Relaxed structures from a DFT study of Al at the coincidence interface of Mo(110) with bcc Ta(110)

They can include metastable forms and reference structures, such as a clean host or a free molecule. Learned potentials proposed many of the starting structures, and made any amorphous part.

A slab (AlMo54Ta32), relaxed in r2SCAN with the first 17 atoms held:
87
Lattice="8.1857 0 0 -2.7286 7.7175 0 0 0 35.09" pbc="T T F"
Ta 0.708 0.125 13.314
Ta 3.364 1.287 13.292
Ta 6.138 2.074 13.314
Ta 0.764 3.126 13.301
Ta 3.575 4.18 13.314
Ta 6.35 4.964 13.292
Ta 0.819 6.128 13.314
Ta 3.491 6.987 13.344
Mo 4.412 0.63 15.666
Mo 1.676 0.697 15.743
Mo 7.089 0.718 15.71
Mo 3.439 3.192 15.743
Mo 6.141 3.328 15.743
Mo -0.281 5.822 15.743
Mo 2.494 5.797 15.71
Mo 5.173 5.881 15.666
Mo 0.693 3.268 15.888
Ta 4.872 0.214 6.508
Ta 7.597 1.195 6.509
Ta 2.142 2.145 6.512
Ta 4.863 3.117 6.508
Ta -0.602 4.087 6.508
Ta 2.131 5.036 6.511
Ta 4.853 6.017 6.506
Ta -0.596 6.976 6.507
Ta 0.763 0.216 8.708
Ta 3.491 1.192 8.712
Ta 6.223 2.142 8.707
Ta 0.77 3.117 8.717
Ta 3.502 4.09 8.711
Ta 6.234 5.041 8.708
Ta 0.778 6.017 8.71
Ta 3.499 6.975 8.706
Ta 4.85 0.233 11.009
Ta 7.582 1.181 11.013
Ta 2.122 2.16 11.031
Ta 4.867 3.118 11.015
Ta -0.584 4.075 11.019
Ta 2.136 5.058 11.021
Ta 4.874 6.005 11.006
Ta -0.597 6.973 11.014
Mo 2.555 1.948 17.948
Mo -1.163 4.577 17.947
Mo 3.426 7.122 17.939
Mo -0.213 1.978 17.965
Mo 5.262 1.973 17.962
Mo 1.606 4.549 17.962
Mo 4.323 4.555 17.973
Mo -2.041 7.132 17.968
Mo 0.707 7.107 17.966
Mo 1.602 0.686 20.172
Mo 4.335 0.689 20.18
Mo 7.064 0.689 20.187
Mo 0.699 3.26 20.176
Mo 3.426 3.266 20.173
Mo 6.149 3.263 20.179
Mo -0.215 5.839 20.177
Mo 2.517 5.833 20.187
Mo 5.238 5.837 20.172
Mo -0.224 1.979 22.403
Mo 2.515 1.974 22.419
Mo 5.248 1.971 22.4
Mo -1.123 4.548 22.424
Mo 4.332 4.547 22.402
Mo 1.596 4.555 22.402
Mo -2.033 7.122 22.402
Mo 0.701 7.118 22.4
Mo 3.419 7.122 22.422
Mo 1.609 0.699 24.579
Mo 7.066 0.701 24.638
Mo 3.415 3.252 24.579
Mo 6.144 3.254 24.637
Mo -0.211 5.843 24.638
Mo 2.503 5.825 24.638
Mo 5.239 5.836 24.63
Mo 4.321 0.696 24.696
Mo 0.704 3.254 24.695
Mo 5.309 1.927 26.789
Mo -0.289 2.024 26.788
Mo 4.312 4.523 26.796
Mo 1.535 4.601 26.788
Mo -2.02 7.146 26.797
Mo 0.759 7.07 26.79
Al 2.511 1.976 26.867
Mo -1.172 4.58 26.884
Mo 3.466 7.089 26.888
Mo 5.24 5.833 28.582

A slab (AlMo54Ta32), relaxed in r2SCAN with the first 17 atoms held:
87
Lattice="8.1857 0 0 -2.7286 7.7175 0 0 0 35.09" pbc="T T F"
Ta 0.708 0.125 13.314
Ta 3.364 1.287 13.292
Ta 6.138 2.074 13.314
Ta 0.764 3.126 13.301
Ta 3.575 4.18 13.314
Ta 6.35 4.964 13.292
Ta 0.819 6.128 13.314
Ta 3.491 6.987 13.344
Mo 4.412 0.63 15.666
Mo 1.676 0.697 15.743
Mo 7.089 0.718 15.71
Mo 3.439 3.192 15.743
Mo 6.141 3.328 15.743
Mo -0.281 5.822 15.743
Mo 2.494 5.797 15.71
Mo 5.173 5.881 15.666
Mo 0.693 3.268 15.888
Ta 4.871 0.215 6.508
Ta 7.597 1.195 6.509
Ta 2.141 2.146 6.512
Ta 4.862 3.117 6.508
Ta -0.602 4.087 6.508
Ta 2.13 5.036 6.511
Ta 4.853 6.017 6.505
Ta -0.597 6.976 6.507
Ta 0.762 0.216 8.708
Ta 3.49 1.193 8.712
Ta 6.222 2.143 8.707
Ta 0.769 3.117 8.717
Ta 3.502 4.09 8.711
Ta 6.234 5.041 8.707
Ta 0.777 6.018 8.709
Ta 3.498 6.975 8.706
Ta 4.85 0.234 11.009
Ta 7.581 1.182 11.013
Ta 2.122 2.16 11.031
Ta 4.867 3.118 11.015
Ta -0.584 4.075 11.019
Ta 2.136 5.059 11.021
Ta 4.873 6.005 11.005
Ta -0.598 6.972 11.014
Mo 2.558 1.946 17.948
Mo 3.431 7.119 17.947
Mo -0.207 1.974 17.957
Mo 5.263 1.973 17.96
Mo 1.609 4.545 17.961
Mo -1.164 4.575 17.958
Mo 4.322 4.554 17.966
Mo -2.039 7.131 17.966
Mo 0.708 7.106 17.966
Mo 1.602 0.681 20.169
Mo 4.334 0.685 20.184
Mo 7.064 0.69 20.185
Mo 0.702 3.258 20.176
Mo 3.435 3.264 20.171
Mo 6.155 3.257 20.165
Mo -0.208 5.834 20.175
Mo 2.52 5.833 20.183
Mo 5.243 5.833 20.185
Mo -0.214 1.971 22.419
Mo 2.514 1.97 22.43
Mo 5.253 1.971 22.407
Mo -1.122 4.541 22.411
Mo 1.607 4.547 22.399
Mo 4.331 4.541 22.41
Mo -2.03 7.122 22.4
Mo 0.701 7.113 22.392
Mo 3.429 7.113 22.406
Mo 1.653 0.683 24.641
Mo 4.372 0.69 24.624
Mo 7.078 0.695 24.647
Mo 3.416 3.244 24.619
Mo 6.148 3.245 24.648
Mo 0.677 3.266 24.647
Mo -0.216 5.817 24.615
Mo 5.242 5.834 24.621
Mo 2.483 5.834 24.669
Mo 2.497 2.015 26.705
Mo 5.233 1.898 26.802
Mo -0.266 1.99 26.786
Mo 1.603 4.527 26.769
Mo 4.36 4.535 26.802
Mo -2.032 7.144 26.788
Mo -1.101 4.577 26.861
Al 0.713 7.132 26.933
Mo 3.471 7.061 26.894
Mo 5.2 5.873 28.58

A slab (AlMo54Ta32), relaxed in r2SCAN with the first 17 atoms held:
87
Lattice="8.1857 0 0 -2.7286 7.7175 0 0 0 35.09" pbc="T T F"
Ta 0.708 0.125 13.314
Ta 3.364 1.287 13.292
Ta 6.138 2.074 13.314
Ta 0.764 3.126 13.301
Ta 3.575 4.18 13.314
Ta 6.35 4.964 13.292
Ta 0.819 6.128 13.314
Ta 3.491 6.987 13.344
Mo 4.412 0.63 15.666
Mo 1.676 0.697 15.743
Mo 7.089 0.718 15.71
Mo 3.439 3.192 15.743
Mo 6.141 3.328 15.743
Mo -0.281 5.822 15.743
Mo 2.494 5.797 15.71
Mo 5.173 5.881 15.666
Mo 0.693 3.268 15.888
Al 6.219 5.05 4.67
Ta 4.864 0.218 6.472
Ta 7.589 1.196 6.48
Ta 2.139 2.149 6.478
Ta 4.871 3.124 6.452
Ta -0.477 3.998 6.534
Ta 2.126 5.044 6.483
Ta 4.727 6.107 6.532
Ta -0.602 6.966 6.451
Ta 0.767 0.221 8.702
Ta 3.488 1.194 8.685
Ta 6.213 2.142 8.706
Ta 3.499 4.084 8.704
Ta 6.231 5.043 8.7
Ta 0.775 6.027 8.709
Ta 3.471 6.994 8.744
Ta 0.789 3.103 8.757
Ta 4.838 0.243 11.008
Ta 7.58 1.182 11.013
Ta 2.132 2.155 11.026
Ta 4.87 3.125 11.015
Ta -0.592 4.081 11.02
Ta 2.134 5.061 11.022
Ta 4.879 6.001 11.006
Ta -0.603 6.968 11.013
Mo 2.559 1.95 17.95
Mo 3.431 7.121 17.941
Mo -0.208 1.977 17.964
Mo 5.263 1.975 17.96
Mo 1.611 4.55 17.96
Mo -1.16 4.579 17.954
Mo 4.327 4.556 17.969
Mo -2.037 7.134 17.963
Mo 0.709 7.11 17.964
Mo 1.611 0.691 20.173
Mo 4.344 0.69 20.177
Mo 7.069 0.694 20.183
Mo 0.703 3.265 20.171
Mo 3.432 3.267 20.173
Mo 6.158 3.263 20.175
Mo -0.205 5.84 20.174
Mo 2.521 5.838 20.183
Mo 5.244 5.84 20.178
Mo -0.209 1.977 22.411
Mo 2.522 1.979 22.409
Mo 5.248 1.98 22.409
Mo -1.117 4.552 22.409
Mo 1.613 4.554 22.412
Mo 4.342 4.552 22.409
Mo -2.026 7.122 22.41
Mo 0.701 7.126 22.409
Mo 3.431 7.125 22.409
Mo 1.614 0.694 24.65
Mo 3.431 3.265 24.65
Mo 6.16 3.267 24.649
Mo 4.342 0.693 24.651
Mo 7.071 0.696 24.651
Mo 0.703 3.266 24.652
Mo -0.208 5.839 24.65
Mo 2.521 5.837 24.651
Mo 5.249 5.839 24.652
Mo -0.206 1.981 26.767
Mo 2.526 1.978 26.77
Mo 5.25 1.981 26.771
Mo -1.12 4.555 26.771
Mo 1.612 4.552 26.767
Mo 4.342 4.552 26.771
Mo -2.025 7.125 26.772
Mo 0.702 7.125 26.771
Mo 3.432 7.126 26.772
